Relaxed structures: BN on Mo0.75W0.25Se2

In the stack, the two sheets are strained by up to about 3% to share a cell.

The stack (B27Mo12N27Se32W4), relaxed in r2SCAN+rVV10:
102
Lattice="13.1145 0 0 -6.5572 11.3575 0 0 0 20.8228" pbc="T T F"
Se 0 1.893 6.992
Se 3.279 1.893 6.991
Se 6.557 1.894 6.992
Se 9.836 1.893 6.991
Se -1.639 4.732 6.99
Se 1.639 4.732 6.991
Se 4.918 4.732 6.99
Se 8.196 4.732 6.992
Se -3.278 7.572 6.992
Se 0 7.572 6.991
Se 3.279 7.572 6.992
Se 6.557 7.572 6.991
Se -4.917 10.411 6.99
Se -1.64 10.41 6.992
Se 1.64 10.411 6.989
Se 4.918 10.41 6.992
Mo -1.639 2.844 8.662
W 1.639 2.839 8.661
Mo 4.918 2.844 8.662
W 8.197 2.839 8.662
Mo -3.274 5.676 8.662
Mo -0.004 5.676 8.662
Mo 3.283 5.676 8.662
Mo 6.553 5.677 8.661
Mo -4.918 8.523 8.661
W -1.639 8.518 8.662
Mo 1.639 8.523 8.661
W 4.918 8.518 8.662
Mo -6.553 11.355 8.662
Mo -3.283 11.355 8.662
Mo 0.005 11.355 8.661
Mo 3.274 11.355 8.661
Se 0.002 1.895 10.332
Se 3.277 1.894 10.333
Se 6.558 1.891 10.332
Se 9.836 1.892 10.333
Se -1.639 4.732 10.335
Se 1.639 4.73 10.332
Se 4.919 4.733 10.334
Se 8.196 4.733 10.332
Se -3.28 7.572 10.332
Se 0 7.572 10.333
Se 3.278 7.572 10.333
Se 6.559 7.571 10.332
Se -4.918 10.409 10.335
Se -1.638 10.411 10.333
Se 1.639 10.412 10.333
Se 4.917 10.411 10.332
B 0.31 0.17 13.823
N 1.767 0.171 13.824
B 4.681 0.17 13.822
N 6.139 0.17 13.821
B 9.053 0.17 13.822
N 10.51 0.17 13.821
N -0.419 1.431 13.829
B 2.496 1.432 13.821
N 3.954 1.431 13.826
B 6.867 1.432 13.82
N 8.324 1.432 13.822
B 11.239 1.432 13.823
B 0.31 2.693 13.821
N 1.767 2.694 13.821
B 4.681 2.694 13.823
N 6.138 2.695 13.825
B 9.053 2.694 13.822
N 10.511 2.695 13.824
B -1.876 3.956 13.821
N -0.418 3.955 13.822
B 2.495 3.956 13.822
N 3.952 3.955 13.823
B 6.868 3.956 13.823
N 8.325 3.955 13.826
N -2.605 5.218 13.824
B 0.31 5.218 13.822
N 1.767 5.219 13.829
B 4.682 5.217 13.82
N 6.139 5.218 13.822
B 9.053 5.217 13.822
B -1.876 6.48 13.823
N -0.419 6.479 13.824
B 2.496 6.48 13.822
N 3.953 6.479 13.823
B 6.867 6.48 13.822
N 8.324 6.48 13.821
B -4.061 7.742 13.821
N -2.603 7.742 13.828
B 0.31 7.742 13.82
N 1.767 7.742 13.821
B 4.682 7.742 13.822
N 6.138 7.742 13.83
N -4.79 9.003 13.821
B -1.876 9.004 13.822
N -0.419 9.004 13.821
B 2.495 9.004 13.823
N 3.953 9.004 13.822
B 6.867 9.003 13.823
B -4.062 10.266 13.821
N -2.605 10.265 13.825
B 0.31 10.265 13.822
N 1.767 10.265 13.831
B 4.682 10.266 13.82
N 6.139 10.265 13.823
